Relaxed surfaces of Cu2CoO3 (Pmmn)

Miller indices refer to the conventional cell with roughly a = 4.0 Å, b = 9.4 Å, c = 3.2 Å. A slab's termination, or an adsorbate's site, needn't be the most stable one. Unless it was free, the lattice is the bulk crystal's, which may come from another functional.

A (021) slab (16 Co, 32 Cu and 48 O atoms), relaxed in r2SCAN:
96
Lattice="7.8434 0 0 3.9286 11.5136 0 0 0 24.0219" pbc="T T F"
Cu 6.854 11.21 7.23
Cu 10.776 11.21 7.23
O 4.899 11.082 7.257
O 8.821 11.082 7.257
Co 4.908 9.157 7.748
Co 8.829 9.157 7.748
O 6.866 8.941 7.914
O 10.788 8.941 7.914
Cu 2.954 6.999 8.016
Cu 6.876 6.999 8.016
O 4.902 3.163 8.119
O 8.823 3.163 8.119
O 2.947 5.089 8.123
Cu 4.91 5.051 8.057
O 6.868 5.089 8.123
Cu 8.831 5.051 8.057
O 4.911 7.037 8.203
O 8.833 7.037 8.203
Co 2.951 2.979 8.468
Co 6.873 2.979 8.468
Cu 0.977 0.741 8.831
Cu 4.899 0.741 8.831
O 2.942 1.008 8.764
O 6.863 1.008 8.764
Cu 6.877 9.64 9.744
Cu 10.799 9.64 9.744
O 4.912 9.418 9.901
O 8.834 9.418 9.901
Co 4.913 7.397 10.293
Co 8.835 7.397 10.293
O 2.947 3.315 10.503
O 6.869 3.315 10.503
Cu 2.948 5.257 10.63
Cu 6.869 5.257 10.63
O 0.982 1.377 10.665
O 4.904 1.377 10.665
Cu 4.909 3.296 10.7
Cu 8.831 3.296 10.7
O 2.952 7.179 10.661
O 6.873 7.179 10.661
Co 2.943 1.122 11.05
Co 6.865 1.122 11.05
O 4.909 5.236 10.954
O 8.831 5.236 10.954
O 6.873 10.596 11.435
O 10.795 10.596 11.435
Cu 4.911 10.389 11.581
Cu 8.833 10.389 11.581
Cu 2.953 7.874 12.441
Cu 6.875 7.874 12.441
O 4.913 7.667 12.587
O 8.834 7.667 12.587
Co 4.914 5.628 12.972
Co 8.836 5.628 12.972
O 2.948 1.514 13.068
O 6.87 1.514 13.068
Cu 2.948 3.454 13.322
Cu 6.869 3.454 13.322
Cu 0.988 1.493 13.392
Cu 4.91 1.493 13.392
O 2.954 5.373 13.357
O 6.875 5.373 13.357
O 4.912 11.084 13.361
O 8.834 11.084 13.361
O 4.91 3.435 13.519
O 8.832 3.435 13.519
Co 6.872 10.867 13.729
Co 10.794 10.867 13.729
O 6.874 8.845 14.121
O 10.796 8.845 14.121
Cu 4.909 8.623 14.277
Cu 8.831 8.623 14.277
Cu 2.958 6.008 15.191
Cu 6.88 6.008 15.191
O 4.916 5.742 15.258
O 8.837 5.742 15.258
Co 4.906 3.77 15.554
Co 8.827 3.77 15.554
O 6.875 11.226 15.819
O 10.796 11.226 15.819
O 0.989 1.66 15.899
O 4.91 1.66 15.899
O 2.955 3.587 15.903
O 6.877 3.587 15.903
Cu 2.948 1.699 15.965
Cu 6.869 1.699 15.965
Cu 4.91 11.265 16.006
Cu 8.832 11.265 16.006
O 4.92 9.322 16.108
O 8.841 9.322 16.108
Co 6.878 9.106 16.274
Co 10.8 9.106 16.274
Cu 4.932 7.054 16.792
Cu 8.853 7.054 16.792
O 2.965 7.181 16.765
O 6.886 7.181 16.765

A (021) slab with H added as an adsorbate (16 Co, 32 Cu, 1 H and 48 O atoms, net moment 0.9 μB), relaxed in r2SCAN with the first 48 atoms held:
97
Lattice="7.8434 0 0 -3.9148 11.5136 0 0 0 24.0219" pbc="T T F"
O -2.944 11.082 6.007
O 0.978 11.082 6.007
Cu -0.989 11.21 5.98
Cu 2.932 11.21 5.98
Co -2.936 9.157 6.498
Co 0.986 9.157 6.498
O -0.977 8.941 6.664
O 2.944 8.941 6.664
Cu 0.988 5.051 6.807
Cu 4.91 5.051 6.807
Cu -0.968 6.999 6.766
Cu 2.954 6.999 6.766
O 0.98 3.163 6.869
O 4.902 3.163 6.869
O -0.975 5.089 6.873
O 2.947 5.089 6.873
O 0.989 7.037 6.953
O 4.911 7.037 6.953
Co -0.97 2.979 7.218
Co 2.951 2.979 7.218
O 2.942 1.008 7.514
O 6.863 1.008 7.514
Cu 0.977 0.741 7.581
Cu 4.899 0.741 7.581
Cu -0.967 9.64 8.494
Cu 2.955 9.64 8.494
O -2.932 9.418 8.651
O 0.99 9.418 8.651
Co 0.992 7.397 9.043
Co 4.913 7.397 9.043
O -0.974 3.315 9.253
O 2.947 3.315 9.253
O 0.982 1.377 9.415
O 4.904 1.377 9.415
Cu -0.974 5.257 9.38
Cu 2.948 5.257 9.38
O -0.97 7.179 9.411
O 2.952 7.179 9.411
Cu 0.988 3.296 9.45
Cu 4.909 3.296 9.45
O 0.988 5.236 9.704
O 4.909 5.236 9.704
Co 2.943 1.122 9.8
Co 6.865 1.122 9.8
O -0.97 10.596 10.185
O 2.951 10.596 10.185
Cu -2.932 10.389 10.331
Cu 0.99 10.389 10.331
Cu -0.971 7.879 11.185
Cu 2.948 7.861 11.204
O 0.99 7.655 11.341
O 4.907 7.68 11.318
Co 0.991 5.629 11.741
Co 4.924 5.647 11.697
O 2.946 1.518 11.834
O 6.868 1.537 11.828
Cu 0.984 1.503 12.123
Cu 4.909 1.505 12.097
Cu -0.986 3.481 12.082
Cu 2.962 3.468 12.053
O 3.003 5.382 12.078
O -2.941 11.09 12.114
O 0.995 11.108 12.101
O -1.002 5.397 12.208
O 4.909 3.429 12.322
O 0.985 3.454 12.267
Co -0.972 10.878 12.481
Co 2.947 10.873 12.499
O -0.983 8.87 12.851
O 2.949 8.858 12.898
Cu 0.988 8.642 12.992
Cu 4.902 8.632 13.012
O 1.075 5.697 14.04
Cu 2.999 5.747 14.049
Cu -0.927 6.057 14.032
Co 0.991 3.66 14.318
Co 5.011 3.643 14.385
O 4.87 5.564 14.375
O -0.984 11.197 14.581
O 2.961 11.204 14.6
O 0.995 1.549 14.669
O -0.814 3.518 14.706
O 2.801 3.519 14.654
O 0.986 9.424 14.724
Cu 0.982 11.295 14.748
Cu 2.938 1.639 14.78
Cu 6.905 1.627 14.816
O 4.917 1.695 14.845
Cu -2.926 11.16 14.781
O -2.943 9.187 14.944
Co -0.887 9.007 15.024
Cu 4.936 7.249 15.144
Co 2.904 9.063 15.09
Cu 1.341 6.851 15.483
O -0.759 7.218 15.534
O 2.304 7.975 16.65
H 1.67 8.441 17.207

A (021) slab with H added as an adsorbate (16 Co, 32 Cu, 1 H and 48 O atoms, net moment 1.2 μB), relaxed in r2SCAN with the first 48 atoms held:
97
Lattice="7.8434 0 0 -3.9148 11.5136 0 0 0 24.0219" pbc="T T F"
O -2.944 11.082 6.007
O 0.978 11.082 6.007
Cu -0.989 11.21 5.98
Cu 2.932 11.21 5.98
Co -2.936 9.157 6.498
Co 0.986 9.157 6.498
O -0.977 8.941 6.664
O 2.944 8.941 6.664
Cu 0.988 5.051 6.807
Cu 4.91 5.051 6.807
Cu -0.968 6.999 6.766
Cu 2.954 6.999 6.766
O 0.98 3.163 6.869
O 4.902 3.163 6.869
O -0.975 5.089 6.873
O 2.947 5.089 6.873
O 0.989 7.037 6.953
O 4.911 7.037 6.953
Co -0.97 2.979 7.218
Co 2.951 2.979 7.218
O 2.942 1.008 7.514
O 6.863 1.008 7.514
Cu 0.977 0.741 7.581
Cu 4.899 0.741 7.581
Cu -0.967 9.64 8.494
Cu 2.955 9.64 8.494
O -2.932 9.418 8.651
O 0.99 9.418 8.651
Co 0.992 7.397 9.043
Co 4.913 7.397 9.043
O -0.974 3.315 9.253
O 2.947 3.315 9.253
O 0.982 1.377 9.415
O 4.904 1.377 9.415
Cu -0.974 5.257 9.38
Cu 2.948 5.257 9.38
O -0.97 7.179 9.411
O 2.952 7.179 9.411
Cu 0.988 3.296 9.45
Cu 4.909 3.296 9.45
O 0.988 5.236 9.704
O 4.909 5.236 9.704
Co 2.943 1.122 9.8
Co 6.865 1.122 9.8
O -0.97 10.596 10.185
O 2.951 10.596 10.185
Cu -2.932 10.389 10.331
Cu 0.99 10.389 10.331
Cu -0.956 7.887 11.203
Cu 2.937 7.884 11.202
O 0.99 7.605 11.278
O 4.911 7.702 11.338
Co 0.971 5.635 11.729
Co 4.908 5.66 11.678
O 2.951 1.533 11.838
O 6.862 1.531 11.841
Cu 0.988 1.528 12.137
Cu 4.906 1.501 12.082
Cu -0.99 3.472 12.114
Cu 2.96 3.479 12.076
O -1.017 5.385 12.143
O 2.994 5.393 12.144
O -2.931 11.118 12.099
O 0.992 11.111 12.101
O 0.991 3.484 12.274
O 4.912 3.399 12.391
Co -0.988 10.89 12.467
Co 2.97 10.898 12.466
O -0.952 8.908 12.88
O 2.936 8.895 12.883
Cu 4.913 8.616 13.045
Cu 0.993 8.814 12.956
Cu 2.967 6.057 13.943
Cu -0.998 5.98 13.973
O 0.985 5.71 14.118
Co 0.987 3.736 14.328
O 4.921 5.632 14.309
Co 4.771 3.736 14.392
O 0.981 1.529 14.581
O -0.825 3.497 14.64
O -0.944 11.204 14.563
O 2.898 11.21 14.562
O 2.792 3.49 14.728
Cu 0.979 11.029 14.665
Cu 2.904 1.608 14.807
Cu 6.907 1.631 14.798
Cu -2.941 11.15 14.765
O -2.932 9.226 14.901
Co 2.803 9.163 15.035
Co -0.849 9.123 15.055
O 4.921 1.856 15.307
Cu 0.976 7.225 15.395
Cu 4.898 7.236 15.425
O -0.997 7.201 15.484
O 2.95 7.225 15.476
O 0.984 9.139 15.732
H 4.897 1.955 16.269

A (021) slab with H added as an adsorbate (16 Co, 32 Cu, 1 H and 48 O atoms, net moment 3 μB), relaxed in r2SCAN with the first 48 atoms held:
97
Lattice="7.8434 0 0 -3.9148 11.5136 0 0 0 24.0219" pbc="T T F"
O -2.944 11.082 6.007
O 0.978 11.082 6.007
Cu -0.989 11.21 5.98
Cu 2.932 11.21 5.98
Co -2.936 9.157 6.498
Co 0.986 9.157 6.498
O -0.977 8.941 6.664
O 2.944 8.941 6.664
Cu 0.988 5.051 6.807
Cu 4.91 5.051 6.807
Cu -0.968 6.999 6.766
Cu 2.954 6.999 6.766
O 0.98 3.163 6.869
O 4.902 3.163 6.869
O -0.975 5.089 6.873
O 2.947 5.089 6.873
O 0.989 7.037 6.953
O 4.911 7.037 6.953
Co -0.97 2.979 7.218
Co 2.951 2.979 7.218
O 2.942 1.008 7.514
O 6.863 1.008 7.514
Cu 0.977 0.741 7.581
Cu 4.899 0.741 7.581
Cu -0.967 9.64 8.494
Cu 2.955 9.64 8.494
O -2.932 9.418 8.651
O 0.99 9.418 8.651
Co 0.992 7.397 9.043
Co 4.913 7.397 9.043
O -0.974 3.315 9.253
O 2.947 3.315 9.253
O 0.982 1.377 9.415
O 4.904 1.377 9.415
Cu -0.974 5.257 9.38
Cu 2.948 5.257 9.38
O -0.97 7.179 9.411
O 2.952 7.179 9.411
Cu 0.988 3.296 9.45
Cu 4.909 3.296 9.45
O 0.988 5.236 9.704
O 4.909 5.236 9.704
Co 2.943 1.122 9.8
Co 6.865 1.122 9.8
O -0.97 10.596 10.185
O 2.951 10.596 10.185
Cu -2.932 10.389 10.331
Cu 0.99 10.389 10.331
Cu -0.944 7.87 11.21
Cu 2.972 7.876 11.186
O 0.998 7.562 11.301
O 4.947 7.666 11.31
Co 0.974 5.611 11.734
Co 4.878 5.673 11.696
O 2.939 1.519 11.806
O 6.842 1.558 11.802
Cu -1.018 3.495 12.018
Cu 2.932 3.466 12.005
O 2.965 5.377 12.024
Cu 0.952 1.499 12.141
Cu 4.914 1.488 12.118
O -2.969 11.08 12.1
O 1.024 11.085 12.133
O 0.942 3.493 12.15
O -1.044 5.418 12.178
O 4.88 3.44 12.292
Co -0.966 10.938 12.457
Co 2.965 10.809 12.635
O 2.986 8.814 12.839
O -0.902 8.92 12.894
Cu -2.909 8.745 13.03
Cu 1.075 8.68 12.982
Cu -1 6.247 13.928
O 0.962 5.603 14.028
Cu 2.919 5.669 14.067
Co 0.816 3.651 14.262
Co 5.091 3.737 14.298
O 4.843 5.654 14.265
O 0.94 1.763 14.37
O -1.099 11.311 14.408
O 2.59 3.617 14.608
O 3.121 11.021 14.64
Cu 2.748 1.749 14.652
O -0.922 3.329 14.739
Cu 6.953 1.391 14.855
O 4.572 2.011 14.879
Co -0.478 9.218 14.888
Cu -2.603 10.374 14.978
Cu 4.689 7.287 15.109
Cu 1.246 6.911 15.337
Cu 4.776 0.324 15.398
O -0.72 7.435 15.39
O 4.311 8.967 15.714
Co 2.587 9.521 15.675
O 0.893 10.092 15.89
O 2.056 7.999 16.638
H 1.316 8.32 17.174

A (021) slab (16 Co, 32 Cu and 48 O atoms), relaxed in r2SCAN with the first 48 atoms held:
96
Lattice="7.8434 0 0 -3.9148 11.5136 0 0 0 24.0219" pbc="T T F"
O -2.944 11.082 6.007
O 0.978 11.082 6.007
Cu -0.989 11.21 5.98
Cu 2.932 11.21 5.98
Co -2.936 9.157 6.498
Co 0.986 9.157 6.498
O -0.977 8.941 6.664
O 2.944 8.941 6.664
Cu 0.988 5.051 6.807
Cu 4.91 5.051 6.807
Cu -0.968 6.999 6.766
Cu 2.954 6.999 6.766
O 0.98 3.163 6.869
O 4.902 3.163 6.869
O -0.975 5.089 6.873
O 2.947 5.089 6.873
O 0.989 7.037 6.953
O 4.911 7.037 6.953
Co -0.97 2.979 7.218
Co 2.951 2.979 7.218
O 2.942 1.008 7.514
O 6.863 1.008 7.514
Cu 0.977 0.741 7.581
Cu 4.899 0.741 7.581
Cu -0.967 9.64 8.494
Cu 2.955 9.64 8.494
O -2.932 9.418 8.651
O 0.99 9.418 8.651
Co 0.992 7.397 9.043
Co 4.913 7.397 9.043
O -0.974 3.315 9.253
O 2.947 3.315 9.253
O 0.982 1.377 9.415
O 4.904 1.377 9.415
Cu -0.974 5.257 9.38
Cu 2.948 5.257 9.38
O -0.97 7.179 9.411
O 2.952 7.179 9.411
Cu 0.988 3.296 9.45
Cu 4.909 3.296 9.45
O 0.988 5.236 9.704
O 4.909 5.236 9.704
Co 2.943 1.122 9.8
Co 6.865 1.122 9.8
O -0.97 10.596 10.185
O 2.951 10.596 10.185
Cu -2.932 10.389 10.331
Cu 0.99 10.389 10.331
Cu -0.964 7.881 11.197
Cu 2.955 7.86 11.218
O 0.997 7.663 11.365
O 4.914 7.67 11.355
Co 0.96 5.636 11.724
Co 4.934 5.636 11.702
O 2.944 1.509 11.823
O 6.866 1.532 11.821
Cu 2.953 3.445 11.992
O 2.965 5.359 11.967
Cu 0.981 1.497 12.119
Cu 4.91 1.493 12.12
Cu -0.989 3.472 12.069
O -2.937 11.093 12.102
O 0.999 11.09 12.108
O -0.993 5.389 12.2
O 0.977 3.448 12.272
O 4.902 3.431 12.287
Co 2.953 10.843 12.493
Co -0.968 10.857 12.493
O -0.96 8.846 12.876
O 2.959 8.825 12.925
Cu 0.996 8.601 13.069
Cu 4.913 8.615 13.052
Cu 2.962 5.641 13.881
Cu -1.005 6.058 14.03
O 0.972 5.727 14.08
O 4.841 5.649 14.23
Co 0.959 3.679 14.326
Co 5.003 3.699 14.363
O -0.96 11.256 14.546
O 2.946 11.209 14.569
O 0.984 1.603 14.684
Cu 2.939 1.684 14.743
O 4.908 1.697 14.743
O -0.86 3.536 14.702
O 2.794 3.573 14.651
Cu -2.912 11.229 14.739
Cu 6.883 1.64 14.784
O -2.892 9.352 14.829
Cu 0.968 11.268 14.757
O 0.966 9.348 14.864
Co -0.954 8.952 15.058
Co 2.924 9.156 15.133
Cu 1.715 6.783 15.423
O -1.127 7.156 15.554
Cu 4.842 7.034 15.714
O 3.138 7.604 16.183
